Relaxed structures from a DFT study of interstitial Cl at the Cd core of the 30° Shockley partial in CdTe (F-43m)

They can include metastable forms and reference structures, such as a clean host or a free molecule. Learned potentials proposed many of the starting structures, and made any amorphous part.

The defect in the dipole's cell (Cd288ClTe288, charge -3), relaxed in r2SCAN:
577
Lattice="24.8616 -22.7179 1.0841 23.4425 22.7179 -1.3517 0 0 18.5481" pbc="T T T"
Te 30.52 10.89 -0.551
Cd 17.087 11.76 -0.554
Cd 33.182 11.869 -0.648
Te 27.892 7.088 -0.467
Cd 22.49 8.001 -0.458
Cd 30.552 8.06 -0.536
Te 22.48 10.846 -0.489
Cd 25.155 11.806 -0.49
Te 17.125 14.617 -0.54
Te 25.174 14.645 -0.454
Cd 19.808 15.573 -0.457
Cd 27.849 15.619 -0.498
Cd 27.971 4.253 -0.371
Te 27.897 18.452 -0.407
Te 19.868 18.42 -0.347
Cd 22.558 19.382 -0.35
Cd 25.522 0.47 -0.157
Cd 17.452 0.376 -0.061
Te 20.354 -4.25 0.125
Cd 23.015 -3.31 0.051
Cd 31.099 -3.342 0.087
Te 36.635 -4.227 0.173
Cd 36.606 -7.097 0.308
Te 17.764 -8.032 0.351
Cd 15.046 -3.248 0.35
Cd 12.416 -7.072 0.624
Cd 39.334 -3.337 0.61
Te 9.738 -8.029 0.743
Te 12.399 -4.275 0.698
Cd 7.132 -3.271 0.858
Te 39.54 -0.497 0.911
Te 47.555 -0.489 0.888
Te 7.231 -0.439 0.969
Cd 44.888 0.458 0.999
Cd 4.594 0.509 1.099
Cd 37.058 0.757 1.316
Te 4.87 3.341 1.34
Cd 7.59 4.262 1.341
Cd 39.874 4.328 1.332
Te 37.156 3.57 1.386
Te 7.653 7.113 1.441
Te 39.912 7.154 1.421
Cd 10.372 7.987 1.548
Te 13.118 3.18 1.614
Cd 13.071 11.797 1.635
Te 15.763 7.033 1.726
Cd 34.559 8.106 1.667
Te 34.534 10.929 1.657
Cd 15.778 4.169 1.775
Te 31.909 7.107 1.772
Cd 18.443 7.972 1.811
Cd 26.533 8.03 1.848
Te 18.448 10.826 1.768
Te 26.506 10.868 1.826
Cd 21.124 11.782 1.826
Cd 29.175 11.836 1.772
Te 29.181 14.667 1.812
Te 34.686 -0.57 1.914
Te 21.268 3.3 1.922
Te 29.335 3.294 1.944
Cd 31.984 4.275 1.863
Te 23.862 7.079 1.864
Te 21.155 14.628 1.856
Cd 23.834 15.591 1.866
Cd 26.573 19.408 1.918
Cd 13.594 0.312 1.988
Cd 23.936 4.239 1.953
Te 23.892 18.431 1.958
Te 26.875 -0.486 2.169
Cd 21.511 0.473 2.161
Cd 29.538 0.463 2.156
Te 18.873 -0.486 2.252
Te 24.378 -4.256 2.374
Te 32.48 -4.283 2.417
Cd 35.176 -3.363 2.432
Cd 27.051 -3.32 2.358
Cd 24.367 -18.448 2.469
Te 24.459 -15.609 2.542
Cd 27.145 -14.659 2.508
Te 27.168 -11.816 2.526
Cd 29.857 -10.887 2.536
Te 21.778 -8.031 2.545
Te 29.842 -8.042 2.485
Cd 24.451 -7.09 2.482
Cd 32.533 -7.133 2.538
Cd 19.008 -3.31 2.451
Te 21.688 -19.422 2.557
Cd 19.146 -14.632 2.64
Te 35.247 -11.865 2.613
Cd 21.812 -10.861 2.576
Te 37.948 -8.053 2.648
Te 16.371 -4.287 2.634
Te 19.138 -11.807 2.676
Cd 16.419 -7.098 2.68
Cd 13.77 -10.855 2.862
Te 13.752 -8.041 2.924
Cd 40.642 -7.134 2.855
Te 40.692 -4.279 2.937
Cd 11.122 -3.272 3.042
Cd 43.39 -3.296 3.047
Cd 8.409 -7.068 3.065
Te 8.439 -4.249 3.156
Te 11.186 -0.467 3.328
Te 43.431 -0.457 3.256
Cd 8.575 0.543 3.268
Te 3.262 -0.467 3.408
Cd 40.648 0.455 3.442
Cd 0.609 0.483 3.467
Te 41.094 3.286 3.656
Te 8.946 3.351 3.667
Cl 37.577 1.027 3.809
Cd 38.566 8.093 3.754
Cd 11.716 4.183 3.861
Cd 36.035 4.225 3.935
Te 11.7 7.047 3.891
Te 35.922 7.096 3.928
Cd 14.398 7.956 4.04
Te 14.409 10.826 3.966
Cd 33.181 11.879 3.972
Te 17.212 3.28 4.136
Te 33.369 3.287 4.147
Te 19.819 7.066 4.142
Cd 30.556 8.053 4.089
Te 22.48 10.852 4.146
Te 30.522 10.886 4.08
Cd 17.094 11.762 4.08
Cd 25.155 11.81 4.143
Te 17.128 14.616 4.086
Cd 27.848 15.622 4.135
Cd 19.882 4.22 4.229
Cd 27.976 4.253 4.249
Te 27.892 7.089 4.163
Cd 22.494 8.009 4.177
Te 25.173 14.648 4.179
Cd 19.808 15.577 4.171
Te 27.895 18.455 4.224
Cd 33.62 0.462 4.35
Te 25.314 3.302 4.278
Te 19.87 18.425 4.262
Cd 22.56 19.388 4.281
Te 14.902 -0.502 4.499
Te 22.872 -0.48 4.487
Te 30.933 -0.489 4.463
Cd 25.524 0.471 4.474
Cd 17.525 0.471 4.573
Cd 28.397 -18.436 4.745
Te 28.423 -4.257 4.685
Cd 23.025 -3.31 4.689
Cd 31.105 -3.323 4.716
Te 25.705 -19.399 4.773
Te 28.487 -15.593 4.822
Cd 31.187 -14.664 4.848
Cd 25.823 -10.873 4.843
Te 25.805 -8.033 4.802
Cd 28.486 -7.098 4.797
Te 20.368 -4.262 4.768
Te 36.628 -4.178 4.809
Cd 20.329 -18.468 4.869
Te 20.448 -15.626 4.947
Cd 23.123 -14.661 4.863
Te 23.144 -11.822 4.89
Te 31.215 -11.813 4.857
Cd 33.919 -10.906 4.933
Te 33.924 -8.041 4.864
Cd 20.429 -7.088 4.867
Cd 36.604 -7.053 4.941
Cd 15.027 -3.279 4.95
Cd 17.794 -10.871 5.004
Te 17.767 -8.049 4.992
Te 15.117 -11.804 5.164
Cd 12.418 -7.082 5.258
Cd 39.358 -3.421 5.302
Te 9.736 -8.022 5.375
Te 12.394 -4.275 5.355
Cd 7.134 -3.277 5.484
Te 47.56 -0.485 5.502
Cd 44.886 0.453 5.53
Te 7.245 -0.443 5.592
Cd 4.607 0.511 5.729
Cd 12.492 0.309 5.826
Te 39.84 -0.654 5.95
Te 4.878 3.342 5.971
Cd 7.604 4.257 5.998
Cd 39.911 4.365 5.999
Te 7.658 7.109 6.086
Te 39.928 7.182 6.066
Te 13.031 3.172 6.179
Cd 10.381 7.966 6.231
Cd 34.563 8.102 6.21
Te 34.535 10.925 6.267
Cd 13.063 11.799 6.269
Cd 37.42 0.691 6.35
Te 37.252 3.513 6.412
Cd 15.743 4.076 6.431
Cd 31.998 4.263 6.438
Te 15.738 6.969 6.367
Te 31.916 7.098 6.393
Cd 18.408 7.948 6.449
Te 18.436 10.807 6.405
Cd 29.174 11.834 6.399
Te 29.177 14.665 6.444
Te 23.864 7.082 6.498
Cd 26.534 8.032 6.477
Te 26.504 10.869 6.458
Cd 21.112 11.773 6.46
Te 21.15 14.622 6.486
Cd 23.829 15.589 6.499
Te 21.275 3.3 6.561
Te 29.342 3.299 6.564
Cd 23.94 4.242 6.582
Te 23.893 18.431 6.589
Cd 26.575 19.411 6.551
Cd 29.548 0.468 6.748
Te 26.887 -0.481 6.796
Te 34.919 -0.477 6.769
Cd 21.52 0.471 6.791
Te 18.882 -0.48 6.882
Te 32.503 -4.254 7.047
Te 24.385 -4.25 7.014
Cd 27.058 -3.315 6.994
Cd 24.363 -18.448 7.086
Cd 27.146 -14.653 7.139
Te 29.855 -8.027 7.119
Cd 24.456 -7.084 7.118
Cd 18.992 -3.307 7.069
Cd 35.193 -3.319 7.094
Te 21.686 -19.427 7.16
Te 24.461 -15.607 7.172
Te 27.174 -11.81 7.159
Cd 21.819 -10.853 7.213
Cd 29.862 -10.875 7.168
Te 21.783 -8.024 7.186
Cd 32.546 -7.108 7.165
Cd 19.167 -14.622 7.275
Te 35.246 -11.88 7.263
Te 19.146 -11.798 7.317
Te 37.945 -8.053 7.276
Cd 16.418 -7.083 7.305
Te 16.357 -4.276 7.262
Cd 13.769 -10.852 7.488
Cd 40.659 -7.214 7.515
Te 13.754 -8.038 7.559
Te 40.733 -4.368 7.615
Cd 8.403 -7.069 7.701
Cd 43.416 -3.378 7.693
Cd 11.082 -3.212 7.671
Te 8.422 -4.252 7.793
Cd 8.642 0.438 7.904
Te 3.264 -0.464 8.033
Te 43.752 -0.543 7.953
Cd 0.606 0.487 8.088
Te 11.23 -0.479 8.155
Cd 41.183 0.527 8.154
Te 8.928 3.289 8.313
Te 41.216 3.347 8.307
Cd 38.588 8.127 8.386
Cd 11.701 4.04 8.521
Te 11.708 6.952 8.544
Cd 35.848 4.496 8.638
Te 35.884 7.284 8.584
Te 14.401 10.813 8.596
Cd 33.182 11.868 8.587
Cd 14.379 7.943 8.664
Cd 30.555 8.055 8.703
Te 30.52 10.887 8.709
Cd 17.093 11.73 8.728
Te 17.196 3.228 8.779
Te 33.293 3.335 8.808
Te 19.812 7.053 8.771
Te 27.891 7.092 8.794
Cd 22.485 8.004 8.807
Te 22.477 10.848 8.779
Cd 25.151 11.809 8.775
Te 17.141 14.583 8.753
Te 25.171 14.648 8.812
Cd 19.822 15.546 8.819
Cd 27.846 15.622 8.767
Te 25.311 3.304 8.908
Cd 19.85 4.204 8.853
Cd 27.972 4.257 8.864
Te 19.897 18.393 8.923
Te 27.894 18.456 8.86
Cd 22.581 19.369 8.927
Te 14.86 -0.558 8.963
Cd 33.509 0.514 9.033
Te 22.871 -0.476 9.124
Te 30.883 -0.494 9.095
Cd 25.526 0.474 9.098
Cd 17.444 0.376 9.207
Te 28.43 -4.252 9.322
Cd 23.018 -3.307 9.323
Cd 31.116 -3.332 9.35
Te 25.7 -19.395 9.398
Cd 28.395 -18.437 9.371
Te 25.813 -8.025 9.438
Cd 28.495 -7.095 9.432
Te 20.357 -4.246 9.398
Te 36.634 -4.196 9.45
Cd 20.449 -18.429 9.508
Te 28.483 -15.592 9.455
Cd 31.179 -14.657 9.48
Cd 23.155 -14.642 9.501
Te 23.158 -11.807 9.527
Te 31.212 -11.806 9.491
Cd 25.837 -10.864 9.48
Te 33.92 -8.027 9.498
Cd 20.429 -7.072 9.504
Te 20.479 -15.597 9.587
Cd 33.912 -10.887 9.562
Cd 17.801 -10.848 9.639
Te 17.766 -8.029 9.625
Cd 36.611 -7.074 9.58
Cd 15.043 -3.248 9.62
Te 15.122 -11.773 9.801
Cd 12.414 -7.073 9.891
Cd 39.35 -3.395 9.895
Te 9.736 -8.03 10.002
Te 12.396 -4.275 9.968
Cd 7.129 -3.267 10.125
Te 47.663 -0.507 10.176
Te 7.23 -0.436 10.238
Te 39.622 -0.523 10.315
Cd 45.032 0.475 10.281
Cd 4.592 0.512 10.363
Te 4.866 3.345 10.606
Cd 7.588 4.263 10.612
Cd 39.969 4.389 10.628
Te 7.653 7.115 10.713
Te 39.925 7.196 10.7
Cd 37.242 0.783 10.8
Cd 10.372 7.989 10.822
Te 13.116 3.18 10.887
Te 37.263 3.538 10.908
Cd 34.514 8.173 10.905
Te 34.52 10.982 10.92
Cd 13.073 11.795 10.905
Cd 15.777 4.167 11.049
Te 15.763 7.031 11
Te 31.886 7.131 11.038
Cd 29.171 11.842 11.027
Cd 31.924 4.303 11.096
Te 23.855 7.084 11.131
Cd 18.445 7.962 11.09
Cd 26.524 8.037 11.104
Te 18.453 10.815 11.053
Te 26.502 10.873 11.092
Cd 21.13 11.769 11.104
Te 21.166 14.615 11.137
Te 29.178 14.673 11.078
Cd 23.844 15.58 11.144
Te 21.261 3.302 11.189
Te 29.295 3.303 11.205
Cd 23.926 4.244 11.207
Te 23.906 18.421 11.24
Cd 26.585 19.405 11.195
Cd 13.594 0.312 11.261
Te 26.869 -0.484 11.429
Te 34.87 -0.494 11.388
Cd 21.502 0.475 11.421
Cd 29.522 0.475 11.391
Te 18.866 -0.485 11.521
Te 24.382 -4.251 11.646
Cd 27.055 -3.318 11.628
Cd 24.413 -18.435 11.738
Te 32.503 -4.252 11.69
Cd 35.203 -3.355 11.735
Cd 19.007 -3.307 11.722
Te 21.737 -19.408 11.825
Te 24.477 -15.597 11.815
Cd 27.162 -14.647 11.781
Te 27.18 -11.805 11.799
Cd 21.822 -10.852 11.848
Cd 29.868 -10.872 11.809
Te 21.783 -8.023 11.818
Te 29.856 -8.025 11.758
Cd 24.457 -7.085 11.753
Cd 32.548 -7.11 11.809
Cd 19.172 -14.615 11.91
Te 35.247 -11.863 11.887
Te 37.952 -8.053 11.916
Te 16.369 -4.281 11.906
Te 19.146 -11.793 11.95
Cd 16.42 -7.091 11.951
Cd 13.77 -10.841 12.129
Cd 40.651 -7.159 12.136
Te 13.751 -8.028 12.195
Te 40.713 -4.298 12.224
Cd 8.405 -7.061 12.322
Cd 43.421 -3.366 12.32
Cd 11.12 -3.27 12.313
Te 8.435 -4.242 12.424
Te 43.614 -0.515 12.544
Cd 8.572 0.543 12.541
Te 11.184 -0.465 12.601
Cd 40.993 0.515 12.621
Te 3.302 -0.473 12.693
Cd 0.662 0.491 12.771
Te 41.195 3.33 12.934
Te 8.943 3.352 12.939
Cd 38.579 8.125 13.029
Cd 11.715 4.182 13.134
Cd 35.84 4.433 13.204
Te 11.7 7.047 13.164
Te 35.886 7.237 13.197
Te 14.411 10.824 13.238
Cd 33.158 11.92 13.234
Cd 14.399 7.954 13.314
Cd 30.523 8.081 13.348
Te 30.509 10.909 13.348
Te 17.213 3.281 13.411
Te 33.266 3.34 13.424
Te 19.822 7.062 13.422
Te 27.87 7.101 13.43
Te 22.485 10.848 13.427
Cd 17.095 11.759 13.362
Cd 25.161 11.805 13.421
Te 17.134 14.614 13.373
Cd 27.855 15.618 13.411
Te 25.282 3.303 13.542
Cd 19.885 4.217 13.506
Cd 27.931 4.269 13.504
Cd 22.498 8.005 13.455
Te 25.18 14.644 13.461
Cd 19.82 15.557 13.453
Te 27.901 18.451 13.505
Te 19.89 18.405 13.552
Cd 22.578 19.375 13.563
Te 30.863 -0.496 13.726
Cd 25.495 0.474 13.721
Cd 33.485 0.527 13.676
Te 14.902 -0.497 13.772
Te 22.85 -0.484 13.751
Cd 17.526 0.473 13.847
Cd 28.415 -18.432 14.022
Te 20.365 -4.26 14.04
Te 28.422 -4.255 13.959
Cd 23.022 -3.312 13.96
Cd 31.106 -3.333 13.991
Te 25.723 -19.392 14.055
Cd 20.434 -18.431 14.147
Te 28.494 -15.589 14.098
Cd 31.193 -14.661 14.122
Cd 23.149 -14.646 14.138
Te 31.216 -11.81 14.131
Cd 25.833 -10.866 14.116
Te 25.808 -8.028 14.076
Te 33.92 -8.039 14.138
Cd 20.43 -7.085 14.14
Cd 28.489 -7.097 14.07
Te 36.628 -4.204 14.095
Te 20.47 -15.599 14.224
Te 23.153 -11.809 14.164
Cd 33.92 -10.905 14.207
Cd 36.607 -7.083 14.218
Cd 15.027 -3.274 14.223
Cd 17.799 -10.859 14.277
Te 17.767 -8.04 14.265
Te 15.116 -11.777 14.438
Cd 12.42 -7.073 14.531
Cd 39.337 -3.38 14.539
Te 9.729 -7.988 14.644
Te 12.394 -4.266 14.628
Cd 7.139 -3.28 14.762
Te 47.604 -0.498 14.793
Te 39.592 -0.509 14.899
Te 7.258 -0.446 14.874
Cd 44.955 0.47 14.867
Cd 4.621 0.51 15.024
Cd 12.49 0.311 15.1
Te 4.882 3.342 15.255
Cd 7.609 4.257 15.275
Cd 39.954 4.38 15.268
Te 39.919 7.188 15.335
Te 7.66 7.109 15.361
Cd 37.23 0.782 15.518
Te 13.032 3.174 15.453
Te 37.241 3.54 15.494
Cd 10.383 7.966 15.505
Cd 34.498 8.196 15.487
Te 34.515 11 15.539
Cd 13.069 11.793 15.543
Te 15.74 6.97 15.642
Cd 15.745 4.076 15.706
Cd 31.89 4.319 15.716
Te 31.876 7.144 15.662
Cd 18.411 7.948 15.728
Te 18.439 10.809 15.685
Te 26.507 10.867 15.739
Cd 21.116 11.77 15.742
Cd 29.175 11.836 15.684
Te 29.18 14.666 15.725
Te 21.275 3.297 15.841
Te 29.268 3.306 15.828
Te 23.865 7.079 15.778
Cd 26.534 8.03 15.764
Te 21.154 14.62 15.776
Cd 23.833 15.584 15.78
Cd 26.579 19.406 15.833
Cd 23.941 4.24 15.868
Te 23.897 18.427 15.879
Te 34.844 -0.505 16.002
Cd 29.455 0.477 15.995
Te 26.818 -0.496 16.055
Cd 21.521 0.469 16.069
Te 18.882 -0.478 16.157
Te 24.374 -4.258 16.287
Te 32.493 -4.255 16.327
Cd 18.993 -3.305 16.344
Cd 27.047 -3.326 16.269
Cd 24.398 -18.44 16.378
Cd 27.154 -14.651 16.417
Te 27.175 -11.808 16.435
Cd 29.863 -10.876 16.444
Te 29.851 -8.029 16.394
Cd 24.45 -7.091 16.392
Cd 32.543 -7.113 16.444
Cd 35.193 -3.366 16.384
Te 21.72 -19.416 16.457
Te 24.469 -15.602 16.452
Te 35.249 -11.88 16.536
Cd 21.817 -10.856 16.487
Te 21.778 -8.028 16.46
Te 16.357 -4.271 16.535
Cd 19.166 -14.62 16.554
Te 19.142 -11.798 16.59
Te 37.95 -8.06 16.551
Cd 16.421 -7.077 16.581
Cd 13.771 -10.838 16.77
Te 13.755 -8.025 16.834
Cd 40.647 -7.157 16.769
Te 40.706 -4.3 16.853
Cd 11.086 -3.21 16.949
Cd 8.406 -7.067 16.988
Cd 43.411 -3.366 16.955
Te 8.427 -4.251 17.073
Te 43.619 -0.521 17.168
Cd 8.65 0.438 17.187
Cd 40.997 0.482 17.23
Te 3.262 -0.468 17.321
Te 11.239 -0.478 17.435
Cd 0.606 0.484 17.399
Te 8.931 3.29 17.591
Te 41.182 3.306 17.558
Cd 35.77 4.549 17.726
Cd 38.584 8.119 17.674
Cd 11.704 4.042 17.795
Te 11.71 6.954 17.818
Te 35.861 7.326 17.8
Cd 14.381 7.947 17.939
Te 14.403 10.817 17.874
Te 33.237 3.357 18.021
Te 19.815 7.053 18.049
Te 17.2 3.229 18.056
Cd 19.854 4.203 18.135
Te 14.868 -0.558 18.242
Cd 33.345 0.538 18.207
Te 25.31 3.3 18.196
Te 30.76 -0.516 18.329
Te 22.867 -0.479 18.405
Te 28.412 -4.266 18.596
Te 25.703 -19.399 18.696
Cd 28.397 -18.44 18.656
Te 28.481 -15.595 18.734
Te 25.801 -8.036 18.713
Cd 28.483 -7.107 18.708
Cd 20.412 -18.446 18.785
Cd 23.139 -14.653 18.777
Cd 31.178 -14.662 18.755
Te 23.148 -11.817 18.802
Te 31.209 -11.812 18.766
Cd 25.828 -10.874 18.755
Cd 33.909 -10.897 18.836
Te 33.913 -8.039 18.773
Cd 20.427 -7.075 18.78
Te 20.462 -15.611 18.862
Cd 17.797 -10.851 18.916
Te 15.119 -11.778 19.074
